Relaxed structures: Pb2AlTaO6

The Al and Ta atoms of Pb2AlTaO6 were arranged in different patterns on the sites that they share. All patterns used one cell of 20 atoms with 4 of these sites, and the atoms and the lattice relaxed.

Pb2AlTaO6 (P4/mmm), P4/mmm order with 67% unlike pairs, relaxed in HSE06 (VASP):
{"group": "P4/mmm", "cell": {"a": 5.514, "c": 3.995}, "sites": [["Al", "1c", 0.5, 0.5, 0], ["O", "1b", 0, 0, 0.5], ["O", "1d", 0.5, 0.5, 0.5], ["O", "4j", 0.2518, 0.2518, 0], ["Pb", "2e", 0, 0.5, 0.5], ["Ta", "1a", 0, 0, 0]]}

Pb2AlTaO6 (P4/mmm), P4/mmm order with 67% unlike pairs, relaxed in PBEsol (GPAW):
{"group": "P4/mmm", "cell": {"a": 5.515, "c": 3.992}, "sites": [["Al", "1c", 0.5, 0.5, 0], ["O", "1b", 0, 0, 0.5], ["O", "1d", 0.5, 0.5, 0.5], ["O", "4j", 0.2525, 0.2525, 0], ["Pb", "2e", 0, 0.5, 0.5], ["Ta", "1a", 0, 0, 0]]}

Pb2AlTaO6 (P4/mmm), P4/mmm order with 67% unlike pairs, relaxed in r2SCAN (VASP):
{"group": "P4/mmm", "cell": {"a": 5.521, "c": 4.003}, "sites": [["Al", "1c", 0.5, 0.5, 0], ["O", "1b", 0, 0, 0.5], ["O", "1d", 0.5, 0.5, 0.5], ["O", "4j", 0.2526, 0.2526, 0], ["Pb", "2e", 0, 0.5, 0.5], ["Ta", "1a", 0, 0, 0]]}

Pb2AlTaO6 (P4/mmm), P4/mmm order with 67% unlike pairs, relaxed in LDA (SIESTA):
{"group": "P4/mmm", "cell": {"a": 5.462, "c": 3.952}, "sites": [["Al", "1c", 0.5, 0.5, 0], ["O", "1b", 0, 0, 0.5], ["O", "1d", 0.5, 0.5, 0.5], ["O", "4j", 0.2526, 0.2526, 0], ["Pb", "2e", 0, 0.5, 0.5], ["Ta", "1a", 0, 0, 0]]}

Pb2AlTaO6 (P4/mmm), P4/mmm order with 33% unlike pairs, relaxed in HSE06 (VASP):
{"group": "P4/mmm", "cell": {"a": 3.945, "c": 7.831}, "sites": [["Al", "1c", 0.5, 0.5, 0], ["O", "2e", 0, 0.5, 0.5], ["O", "2f", 0, 0.5, 0], ["O", "2h", 0.5, 0.5, 0.2469], ["Pb", "2g", 0, 0, 0.2153], ["Ta", "1d", 0.5, 0.5, 0.5]]}

Pb2AlTaO6 (P4/mmm), P4/mmm order with 33% unlike pairs, relaxed in PBEsol (GPAW):
{"group": "P4/mmm", "cell": {"a": 3.947, "c": 7.825}, "sites": [["Al", "1c", 0.5, 0.5, 0], ["O", "2e", 0, 0.5, 0.5], ["O", "2f", 0, 0.5, 0], ["O", "2h", 0.5, 0.5, 0.2463], ["Pb", "2g", 0, 0, 0.216], ["Ta", "1d", 0.5, 0.5, 0.5]]}

Pb2AlTaO6 (P4/mmm), P4/mmm order with 33% unlike pairs, relaxed in r2SCAN (VASP):
{"group": "P4/mmm", "cell": {"a": 3.954, "c": 7.836}, "sites": [["Al", "1c", 0.5, 0.5, 0], ["O", "2e", 0, 0.5, 0.5], ["O", "2f", 0, 0.5, 0], ["O", "2h", 0.5, 0.5, 0.246], ["Pb", "2g", 0, 0, 0.2159], ["Ta", "1d", 0.5, 0.5, 0.5]]}

Pb2AlTaO6 (P4/mmm), P4/mmm order with 33% unlike pairs, relaxed in LDA (SIESTA):
{"group": "P4/mmm", "cell": {"a": 3.909, "c": 7.749}, "sites": [["Al", "1c", 0.5, 0.5, 0], ["O", "2e", 0, 0.5, 0.5], ["O", "2f", 0, 0.5, 0], ["O", "2h", 0.5, 0.5, 0.2464], ["Pb", "2g", 0, 0, 0.2179], ["Ta", "1d", 0.5, 0.5, 0.5]]}
